Computed properties of Li3AsS3Te (R3m)

This crystal was modelled from Cu3VS3Te (R3m; itself a constructed crystal) by replacing Cu by Ag, then replacing V by As, then replacing Ag by Li.

Method
The geometry is from PBEsol (VASP, 520 eV cutoff) under symmetry constraints. Single-point runs followed with the hybrid HSE06 (VASP). Values from the machine-learned potential MACE-MPA-0 follow a separate relaxation.

Computing times, on virtual CPUs of a shared Intel Xeon server
Method | k-points | One run
PBEsol (VASP) | 6×6×6 | not given
r2SCAN (VASP) | 6×6×6 | not given
TASK (GPAW) | 6×6×6 | 2.2 min on 2 CPUs
TASK (VASP) | 6×6×6 | not given
r2SCAN0 (VASP) | 3×3×3 | not given
HSE06 (VASP) | 3×3×3 | not given
MACE-MPA-0 | n/a | under 1 s on 1 CPU
One run is the wall time to compute the 8-atom cell from scratch, at fixed geometry with those k-points, plus any analysis of its bands, orbitals and charges, which differs between methods.

Spin-orbit coupling is left out of the properties listed below, though the crystal holds Te. The formation energy's elemental references include the S8 molecule.

Structure
{"space_group": "R3m (No. 160, hexagonal axes)", "abc_angstrom": [9.056, 9.056, 9.662], "angles": [90, 90, 120], "sites": [["S", "9b", 0.2597, 0.1299, 0.0901], ["As", "3a", 0, 0, 0.1725], ["Li", "9b", 0.3475, 0.1737, 0.3324], ["Te", "3a", 0, 0, 0.4346]]}

Stability
At 0 K, PBEsol finds no imaginary vibration at the zone centre.

Properties
Property | Method and value
Band gap (eV) | PBEsol gives 1.42, HSE06 gives 2.41
Formation energy (eV/atom) | PBEsol gives −0.689, MACE-MPA-0 gives −0.722
Volume per atom (Å³) | PBEsol gives 28.59, MACE-MPA-0 gives 30.50
Bulk modulus (GPa) | PBEsol gives 9, MACE-MPA-0 gives 12
Harmonic-mean electron mass (m_e) | PBEsol gives 0.664

In PBEsol the gap is direct; the valence edge is mainly Te p and S p; the conduction edge is mainly S p, As s and Te p. r2SCAN0 typically makes a semiconductor's gap 0.7 eV too wide. The hybrid r2SCAN0 in the program VASP disagrees on the band gap, giving 3.28 eV.